Relaxed structures from a DFT study of interstitial F at the Lomer edge dislocation in Si (Fd-3m)

They can include metastable forms and reference structures, such as a clean host or a free molecule. Learned potentials proposed many of the starting structures, and made any amorphous part.

The defect in the dipole's cell (FSi560, charge +3), relaxed in r2SCAN:
561
Lattice="19.118 -19.3038 -1.9265 19.1181 19.3038 1.9234 0 0 15.3992" pbc="T T T"
Si 19.204 -17.251 -0.002
Si 21.216 -15.865 -0.004
Si 17.388 -15.844 -0.004
Si 15.898 -11.678 -0.003
Si 19.631 -11.739 -0.004
Si 23.47 -11.731 -0.004
Si 12.125 -11.559 -0.003
Si 25.449 -10.368 -0.003
Si 10.194 -10.289 -0.002
Si 14.049 -10.293 -0.004
Si 17.786 -10.316 -0.004
Si 21.553 -10.343 -0.004
Si 8.274 -6.468 -0.001
Si 12.114 -6.469 -0.003
Si 15.824 -6.306 -0.004
Si 19.529 -6.188 -0.004
Si 23.398 -6.165 -0.003
Si 31.295 -6.054 -0.003
Si 27.362 -6.046 -0.003
Si 10.194 -5.231 -0.002
Si 6.49 -5.015 -0.001
Si 13.898 -5.016 -0.003
Si 17.578 -4.809 -0.003
Si 21.399 -4.802 -0.003
Si 25.3 -4.749 -0.003
Si 33.346 -4.743 -0.002
Si 29.336 -4.603 -0.003
Si 8.999 -1.24 -0.002
Si 11.376 -1.24 -0.002
Si 5.417 -0.759 0
Si 14.947 -0.762 -0.003
Si 27.17 -0.778 -0.003
Si 1.549 -0.706 0
Si 18.781 -0.713 -0.003
Si 22.552 -0.698 -0.004
Si 35.915 -0.669 -0.003
Si 31.981 -0.557 -0.003
F 25.515 -0.028 0
Si 18.848 -18.591 1.922
Si 17.584 -14.488 1.922
Si 21.399 -14.495 1.921
Si 19.533 -13.107 1.921
Si 23.396 -13.133 1.921
Si 15.831 -12.987 1.924
Si 10.194 -9.01 1.923
Si 14.05 -9.009 1.921
Si 17.785 -8.979 1.92
Si 21.552 -8.952 1.921
Si 25.45 -8.934 1.922
Si 29.316 -8.93 1.923
Si 8.261 -7.741 1.923
Si 12.127 -7.742 1.922
Si 15.895 -7.619 1.921
Si 19.629 -7.556 1.921
Si 23.472 -7.567 1.922
Si 27.38 -7.488 1.924
Si 10.193 -3.988 1.923
Si 6.587 -3.717 1.925
Si 13.798 -3.718 1.922
Si 17.379 -3.455 1.922
Si 21.215 -3.432 1.92
Si 25.18 -3.34 1.909
Si 33.48 -3.349 1.924
Si 29.385 -3.179 1.949
Si 8.505 -2.47 1.924
Si 11.879 -2.47 1.923
Si 4.989 -2.089 1.924
Si 15.394 -2.089 1.922
Si 19.191 -2.044 1.923
Si 23.056 -2.006 1.928
Si 35.576 -2.019 1.923
Si 31.591 -1.901 1.929
Si 7.94 1.901 1.923
Si 12.435 1.9 1.924
Si 3.943 2.024 1.923
Si 16.426 2.027 1.926
Si 20.27 2.069 1.936
Si 34.524 2.096 1.922
Si 27.618 2.439 1.927
Si 31.017 2.497 1.94
Si 10.188 3.117 1.924
Si 6.044 3.348 1.923
Si 14.328 3.35 1.925
Si 18.264 3.45 1.928
Si 25.708 3.717 1.91
Si 32.937 3.736 1.927
Si 29.298 3.979 1.918
Si 8.257 7.485 1.923
Si 12.129 7.485 1.924
Si 16.033 7.573 1.925
Si 19.867 7.578 1.928
Si 23.609 7.627 1.925
Si 27.379 7.749 1.923
Si 10.193 8.927 1.923
Si 14.056 8.934 1.924
Si 17.947 8.967 1.925
Si 21.72 8.99 1.925
Si 25.455 9.015 1.923
Si 23.684 13 1.924
Si 16.118 13.136 1.924
Si 19.981 13.113 1.925
Si 18.115 14.501 1.924
Si 21.928 14.496 1.924
Si 27.171 -2 1.994
Si 24.013 2.195 2.009
Si 22.041 3.529 1.951
Si 19.204 -17.251 3.848
Si 21.216 -15.866 3.846
Si 17.388 -15.843 3.846
Si 15.9 -11.677 3.849
Si 19.631 -11.738 3.846
Si 23.469 -11.73 3.846
Si 12.125 -11.561 3.846
Si 25.449 -10.367 3.847
Si 10.193 -10.29 3.848
Si 14.049 -10.294 3.845
Si 17.787 -10.314 3.846
Si 21.553 -10.343 3.846
Si 8.274 -6.468 3.849
Si 12.114 -6.469 3.848
Si 15.822 -6.307 3.846
Si 19.529 -6.188 3.845
Si 23.399 -6.161 3.843
Si 27.356 -6.04 3.847
Si 10.194 -5.231 3.848
Si 6.49 -5.015 3.85
Si 13.898 -5.017 3.847
Si 17.577 -4.81 3.847
Si 21.396 -4.801 3.847
Si 25.293 -4.734 3.845
Si 9.002 -1.237 3.848
Si 11.382 -1.239 3.848
Si 5.417 -0.759 3.849
Si 14.966 -0.76 3.847
Si 18.834 -0.706 3.848
Si 35.911 -0.667 3.848
Si 26.687 -0.552 3.844
Si 7.546 0.553 3.848
Si 12.836 0.553 3.848
Si 3.604 0.673 3.848
Si 16.775 0.674 3.849
Si 24.523 0.756 3.847
Si 34.1 0.766 3.847
Si 30.518 1.242 3.85
Si 10.19 4.577 3.849
Si 6.17 4.744 3.848
Si 25.612 5.016 3.844
Si 29.307 5.23 3.843
Si 8.23 6.039 3.849
Si 12.15 6.04 3.849
Si 23.683 6.31 3.847
Si 27.391 6.474 3.847
Si 31.229 6.468 3.843
Si 25.456 10.298 3.848
Si 14.063 10.365 3.85
Si 23.611 11.688 3.849
Si 22.127 15.851 3.85
Si 20.311 17.258 3.848
Si 31.296 -6.058 3.858
Si 33.344 -4.742 3.85
Si 29.341 -4.611 3.872
Si 1.548 -0.705 3.85
Si 22.706 -0.663 3.853
Si 31.973 -0.549 3.851
Si 20.646 0.717 3.851
Si 28.139 1.236 3.858
Si 14.209 4.745 3.85
Si 18.096 4.816 3.854
Si 21.893 4.856 3.878
Si 33.025 5.03 3.852
Si 16.099 6.174 3.851
Si 19.949 6.222 3.861
Si 21.724 10.325 3.851
Si 17.955 10.354 3.852
Si 16.038 11.737 3.85
Si 19.879 11.747 3.85
Si 12.138 11.811 3.852
Si 18.302 15.87 3.85
Si 18.847 -18.591 5.772
Si 17.585 -14.487 5.771
Si 21.399 -14.496 5.771
Si 19.533 -13.106 5.771
Si 23.396 -13.133 5.771
Si 15.828 -12.992 5.771
Si 10.194 -9.011 5.773
Si 14.049 -9.011 5.772
Si 17.786 -8.977 5.77
Si 21.552 -8.95 5.77
Si 25.449 -8.933 5.772
Si 29.313 -8.928 5.772
Si 8.262 -7.742 5.773
Si 12.126 -7.743 5.772
Si 15.893 -7.62 5.771
Si 19.63 -7.555 5.771
Si 23.472 -7.564 5.77
Si 27.376 -7.484 5.773
Si 10.193 -3.987 5.772
Si 6.588 -3.715 5.774
Si 13.799 -3.717 5.771
Si 17.379 -3.454 5.771
Si 21.209 -3.432 5.771
Si 25.161 -3.341 5.772
Si 33.468 -3.344 5.773
Si 29.323 -3.118 5.773
Si 8.507 -2.469 5.773
Si 11.88 -2.47 5.773
Si 4.989 -2.088 5.774
Si 15.397 -2.09 5.772
Si 19.194 -2.048 5.773
Si 23.055 -2.02 5.774
Si 35.57 -2.019 5.772
Si 27.061 -1.903 5.774
Si 31.573 -1.898 5.774
Si 7.941 1.901 5.773
Si 12.442 1.9 5.773
Si 3.943 2.024 5.774
Si 16.441 2.025 5.774
Si 20.299 2.058 5.775
Si 24.106 2.098 5.772
Si 34.524 2.097 5.772
Si 27.626 2.473 5.776
Si 31.005 2.477 5.775
Si 10.191 3.117 5.773
Si 6.045 3.348 5.772
Si 14.337 3.348 5.774
Si 18.285 3.441 5.775
Si 22.115 3.462 5.774
Si 25.707 3.719 5.771
Si 32.925 3.723 5.772
Si 29.313 3.99 5.771
Si 8.257 7.485 5.774
Si 12.129 7.485 5.774
Si 16.034 7.574 5.776
Si 19.867 7.579 5.784
Si 23.614 7.623 5.773
Si 27.378 7.747 5.773
Si 10.193 8.927 5.775
Si 14.056 8.935 5.776
Si 17.946 8.968 5.779
Si 21.724 8.986 5.774
Si 25.456 9.014 5.774
Si 23.684 13 5.774
Si 16.116 13.139 5.775
Si 19.981 13.114 5.775
Si 18.114 14.501 5.775
Si 21.928 14.496 5.774
Si 19.204 -17.251 7.697
Si 21.215 -15.866 7.695
Si 17.388 -15.843 7.695
Si 15.9 -11.676 7.694
Si 19.632 -11.737 7.695
Si 23.469 -11.73 7.696
Si 12.125 -11.561 7.7
Si 25.448 -10.367 7.696
Si 10.193 -10.291 7.698
Si 14.049 -10.294 7.698
Si 17.787 -10.314 7.694
Si 21.553 -10.341 7.696
Si 8.274 -6.468 7.698
Si 12.114 -6.469 7.697
Si 15.822 -6.307 7.695
Si 19.528 -6.189 7.696
Si 23.395 -6.164 7.696
Si 27.352 -6.036 7.697
Si 31.28 -6.04 7.697
Si 10.194 -5.231 7.697
Si 6.49 -5.015 7.699
Si 13.898 -5.017 7.696
Si 17.577 -4.81 7.696
Si 21.395 -4.802 7.696
Si 25.29 -4.741 7.696
Si 33.339 -4.74 7.698
Si 29.317 -4.577 7.697
Si 9.003 -1.237 7.697
Si 11.383 -1.238 7.698
Si 5.417 -0.759 7.699
Si 14.969 -0.759 7.697
Si 1.547 -0.706 7.699
Si 18.84 -0.706 7.697
Si 22.718 -0.665 7.696
Si 35.908 -0.667 7.697
Si 26.667 -0.548 7.696
Si 31.967 -0.547 7.697
Si 7.546 0.553 7.698
Si 12.839 0.552 7.698
Si 3.604 0.673 7.698
Si 16.781 0.673 7.698
Si 20.656 0.712 7.697
Si 24.532 0.763 7.698
Si 34.097 0.765 7.696
Si 28.127 1.238 7.696
Si 30.508 1.241 7.697
Si 10.192 4.576 7.698
Si 6.17 4.744 7.697
Si 14.214 4.744 7.699
Si 18.106 4.81 7.698
Si 21.925 4.818 7.698
Si 25.607 5.02 7.697
Si 33.02 5.023 7.696
Si 29.313 5.235 7.696
Si 8.231 6.039 7.698
Si 12.152 6.038 7.698
Si 16.106 6.17 7.698
Si 19.972 6.199 7.699
Si 23.682 6.31 7.698
Si 27.392 6.471 7.697
Si 31.233 6.472 7.696
Si 21.726 10.323 7.699
Si 25.456 10.298 7.698
Si 14.063 10.365 7.702
Si 17.951 10.36 7.699
Si 16.035 11.741 7.7
Si 19.88 11.745 7.699
Si 23.612 11.688 7.699
Si 12.139 11.808 7.706
Si 18.297 15.871 7.699
Si 22.126 15.851 7.7
Si 20.309 17.258 7.698
Si 18.848 -18.592 9.621
Si 17.584 -14.488 9.621
Si 21.399 -14.495 9.62
Si 19.533 -13.106 9.62
Si 23.396 -13.132 9.621
Si 15.832 -12.987 9.618
Si 10.194 -9.01 9.622
Si 14.05 -9.009 9.622
Si 17.785 -8.979 9.62
Si 21.552 -8.95 9.622
Si 25.449 -8.933 9.621
Si 29.313 -8.928 9.62
Si 8.262 -7.741 9.623
Si 12.127 -7.743 9.622
Si 15.895 -7.619 9.621
Si 19.629 -7.556 9.621
Si 23.472 -7.564 9.622
Si 27.376 -7.485 9.62
Si 10.193 -3.988 9.622
Si 6.588 -3.716 9.624
Si 13.799 -3.717 9.62
Si 17.379 -3.454 9.62
Si 21.21 -3.432 9.621
Si 25.162 -3.341 9.62
Si 33.468 -3.343 9.622
Si 29.323 -3.118 9.62
Si 8.507 -2.469 9.622
Si 11.88 -2.47 9.622
Si 4.989 -2.089 9.624
Si 15.397 -2.09 9.621
Si 19.194 -2.048 9.622
Si 23.055 -2.02 9.619
Si 35.57 -2.019 9.621
Si 27.061 -1.903 9.619
Si 31.572 -1.898 9.62
Si 7.941 1.901 9.623
Si 12.442 1.9 9.622
Si 3.943 2.024 9.623
Si 16.441 2.025 9.621
Si 20.299 2.058 9.618
Si 24.106 2.098 9.622
Si 34.524 2.097 9.62
Si 27.626 2.474 9.617
Si 31.005 2.477 9.619
Si 10.191 3.117 9.623
Si 6.044 3.348 9.622
Si 14.337 3.347 9.623
Si 18.285 3.441 9.622
Si 22.115 3.462 9.623
Si 25.707 3.72 9.624
Si 32.925 3.722 9.62
Si 29.314 3.991 9.622
Si 8.256 7.485 9.623
Si 12.128 7.485 9.622
Si 16.036 7.571 9.621
Si 19.867 7.579 9.613
Si 23.614 7.623 9.624
Si 27.378 7.746 9.621
Si 10.192 8.927 9.623
Si 14.059 8.93 9.622
Si 17.947 8.968 9.619
Si 21.724 8.986 9.624
Si 25.456 9.014 9.622
Si 23.683 13.001 9.624
Si 16.113 13.14 9.624
Si 19.979 13.114 9.624
Si 18.113 14.502 9.624
Si 21.927 14.496 9.624
Si 19.204 -17.251 11.547
Si 21.216 -15.865 11.545
Si 17.388 -15.844 11.545
Si 15.899 -11.678 11.546
Si 19.631 -11.738 11.545
Si 23.469 -11.731 11.546
Si 12.126 -11.559 11.549
Si 25.449 -10.367 11.546
Si 10.194 -10.289 11.548
Si 14.05 -10.293 11.547
Si 17.786 -10.315 11.545
Si 21.552 -10.343 11.546
Si 8.274 -6.468 11.548
Si 12.114 -6.469 11.546
Si 15.823 -6.306 11.545
Si 19.529 -6.189 11.546
Si 23.398 -6.161 11.549
Si 31.296 -6.058 11.536
Si 27.356 -6.04 11.545
Si 10.194 -5.231 11.547
Si 6.49 -5.015 11.548
Si 13.898 -5.017 11.546
Si 17.577 -4.81 11.545
Si 21.396 -4.802 11.546
Si 25.293 -4.734 11.547
Si 33.344 -4.744 11.543
Si 29.341 -4.61 11.521
Si 9.002 -1.237 11.547
Si 11.382 -1.239 11.547
Si 5.417 -0.759 11.549
Si 14.966 -0.76 11.546
Si 1.548 -0.706 11.549
Si 18.834 -0.706 11.546
Si 22.706 -0.663 11.54
Si 35.911 -0.668 11.546
Si 26.687 -0.552 11.55
Si 31.973 -0.549 11.542
Si 7.546 0.553 11.547
Si 12.836 0.553 11.547
Si 3.604 0.673 11.548
Si 16.775 0.674 11.547
Si 20.646 0.717 11.543
Si 24.523 0.755 11.547
Si 34.1 0.766 11.544
Si 28.139 1.236 11.535
Si 30.518 1.242 11.545
Si 10.19 4.577 11.547
Si 6.17 4.744 11.547
Si 14.209 4.745 11.546
Si 18.097 4.815 11.543
Si 21.894 4.855 11.518
Si 33.026 5.03 11.539
Si 8.23 6.039 11.547
Si 12.15 6.039 11.547
Si 16.1 6.172 11.546
Si 19.95 6.221 11.537
Si 27.391 6.474 11.548
Si 31.23 6.468 11.549
Si 21.724 10.325 11.547
Si 25.456 10.298 11.547
Si 14.063 10.364 11.543
Si 17.955 10.354 11.546
Si 16.037 11.737 11.546
Si 19.878 11.747 11.548
Si 23.611 11.688 11.548
Si 12.139 11.808 11.54
Si 18.298 15.871 11.549
Si 22.126 15.851 11.549
Si 20.309 17.258 11.547
Si 25.612 5.016 11.552
Si 29.307 5.23 11.55
Si 23.683 6.31 11.55
Si 29.385 -3.179 13.445
Si 27.17 -2 13.399
Si 24.015 2.195 13.386
Si 22.042 3.528 13.447
Si 18.85 -18.591 13.471
Si 17.584 -14.488 13.471
Si 21.398 -14.496 13.47
Si 19.532 -13.107 13.47
Si 23.396 -13.133 13.471
Si 15.829 -12.989 13.471
Si 10.194 -9.009 13.473
Si 14.051 -9.008 13.471
Si 17.785 -8.979 13.47
Si 21.552 -8.952 13.471
Si 25.45 -8.934 13.471
Si 29.316 -8.93 13.47
Si 8.261 -7.741 13.473
Si 12.127 -7.742 13.472
Si 15.895 -7.618 13.471
Si 19.63 -7.556 13.471
Si 23.472 -7.567 13.471
Si 27.38 -7.488 13.469
Si 10.193 -3.988 13.472
Si 6.587 -3.716 13.473
Si 13.798 -3.718 13.47
Si 17.379 -3.455 13.469
Si 21.214 -3.432 13.471
Si 33.48 -3.35 13.47
Si 25.18 -3.34 13.483
Si 8.505 -2.47 13.471
Si 11.88 -2.47 13.472
Si 4.989 -2.089 13.474
Si 15.394 -2.089 13.472
Si 19.191 -2.044 13.472
Si 23.055 -2.006 13.464
Si 35.576 -2.02 13.471
Si 31.591 -1.902 13.464
Si 7.94 1.901 13.473
Si 12.436 1.901 13.472
Si 3.943 2.024 13.473
Si 16.427 2.027 13.469
Si 20.271 2.069 13.458
Si 34.524 2.096 13.469
Si 27.618 2.44 13.466
Si 31.018 2.497 13.454
Si 10.188 3.117 13.472
Si 6.044 3.348 13.472
Si 14.329 3.35 13.472
Si 18.265 3.449 13.469
Si 25.709 3.717 13.486
Si 32.938 3.736 13.464
Si 29.298 3.979 13.475
Si 8.256 7.485 13.472
Si 12.129 7.485 13.472
Si 16.033 7.573 13.471
Si 19.868 7.577 13.469
Si 23.609 7.628 13.471
Si 27.379 7.749 13.471
Si 10.193 8.927 13.471
Si 14.056 8.934 13.471
Si 17.947 8.967 13.472
Si 21.72 8.99 13.473
Si 25.455 9.015 13.472
Si 23.683 13 13.473
Si 16.117 13.136 13.472
Si 19.98 13.113 13.473
Si 18.114 14.501 13.473
Si 21.928 14.496 13.473
Si 7.545 0.553 15.398
Si 12.825 0.553 15.398
Si 3.604 0.673 15.397
Si 16.746 0.677 15.398
Si 20.558 0.738 15.397
Si 34.105 0.763 15.395
Si 24.029 1.022 15.397
Si 28.232 1.255 15.396
Si 30.589 1.281 15.397
Si 10.19 4.576 15.397
Si 6.17 4.745 15.397
Si 14.209 4.746 15.398
Si 18.096 4.815 15.398
Si 21.9 4.849 15.398
Si 25.604 5.031 15.397
Si 33.023 5.027 15.396
Si 29.308 5.231 15.396
Si 8.23 6.04 15.397
Si 12.149 6.04 15.397
Si 16.099 6.174 15.398
Si 19.952 6.218 15.399
Si 23.675 6.319 15.398
Si 27.393 6.476 15.397
Si 31.23 6.468 15.396
Si 21.723 10.325 15.399
Si 25.455 10.298 15.397
Si 14.063 10.365 15.397
Si 17.954 10.354 15.398
Si 16.037 11.737 15.397
Si 19.878 11.747 15.399
Si 23.611 11.688 15.398
Si 12.138 11.811 15.394
Si 18.301 15.869 15.398
Si 22.127 15.851 15.399
Si 20.311 17.257 15.397
